Relaxed structures: In0.4375Ga0.5625As0.9375Sb0.0625/AlAs0.5625Sb0.4375 on InP(001)

Each layer is strained to the substrate's lattice, and an alloy is one quasirandom cell.

A superlattice of the two layers (Al24As38Ga12In12Sb10), relaxed in r2SCAN:
96
Lattice="8.3226 0 0 0 8.3226 0 0 0 35.1794" pbc="T T T"
In 0.029 4.194 0.72
In 0 8.284 0.68
In 4.168 0.048 0.754
Ga 4.139 4.146 0.752
As 2.18 4.238 2.231
As 6.15 4.236 2.175
As 2.063 8.227 2.303
As 6.267 8.238 2.299
In 2.09 2.096 3.741
In 6.241 2.115 3.724
Ga 2.122 6.208 3.718
Ga 6.21 6.199 3.674
As 8.305 6.132 5.041
As 4.19 6.237 5.143
As 4.171 2.068 5.301
As 8.322 2.177 5.282
Ga 4.182 4.18 6.573
Ga 8.305 4.22 6.612
Ga 4.187 8.29 6.593
In 8.299 8.25 6.632
As 2.106 4.244 7.921
As 6.218 4.167 8.007
As 2.211 8.232 8.03
As 6.113 0.006 8.117
Ga 2.222 6.2 9.385
Ga 6.12 6.213 9.399
In 2.11 2.114 9.486
Ga 6.192 2.122 9.488
Sb 0.012 6.25 10.765
As 8.214 2.075 10.91
As 4.17 6.135 10.886
As 4.252 2.189 11.03
Ga 4.192 4.218 12.445
In 4.176 8.271 12.434
In 8.303 0.027 12.534
In 8.291 4.137 12.507
As 2.193 4.247 13.903
As 6.128 4.264 13.988
As 2.108 8.237 14.045
As 6.209 8.22 14.079
In 2.144 2.131 15.446
Ga 2.098 6.19 15.431
In 6.183 2.102 15.485
Ga 6.22 6.22 15.497
As 0.02 6.199 16.847
As 4.135 6.213 16.896
As 0.018 2.119 16.962
As 4.146 2.103 17.107
Al 0.088 8.312 18.198
Al 0.001 4.171 18.322
Al 4.061 8.273 18.294
Al 4.158 4.205 18.388
As 2.055 4.171 19.711
As 2.043 8.315 19.698
Sb 6.268 8.303 19.736
As 6.266 4.166 19.75
Al 2.064 2.087 21.085
Al 1.992 6.24 21.062
Al 6.248 2.17 21.228
Al 6.356 6.136 21.22
As 0.05 2.095 22.544
As 4.101 2.099 22.535
As 0.071 6.226 22.595
Sb 4.118 6.233 22.622
Al 0.098 0.016 23.933
Al 4.049 0.14 24.045
Al 0.113 4.145 23.953
Al 4.033 4.029 24.067
As 2.035 0.044 25.477
Sb 6.272 0.05 25.479
As 2.032 4.118 25.486
Sb 6.273 4.117 25.486
Al 2.064 6.231 26.805
Al 1.974 2.093 26.921
Al 6.24 6.249 27.017
Al 6.38 2.078 27.14
As 0.085 2.096 28.517
Sb 4.112 2.096 28.491
Sb 0.061 6.238 28.526
Sb 4.086 6.223 28.511
Al 0.126 0.128 29.988
Al 0.038 4.043 30.032
Al 4.017 0.013 30.068
Al 4.136 4.144 30.138
As 6.282 4.097 31.434
Sb 6.252 0.049 31.471
As 2.051 0.058 31.538
As 2.049 4.114 31.491
Al 6.362 6.118 32.838
Al 1.981 6.227 32.795
Al 2.09 2.114 32.975
Al 6.227 2.193 33.025
As 0.022 6.218 34.244
As 0.012 2.1 34.327
Sb 4.159 6.157 34.279
As 4.146 2.2 34.412
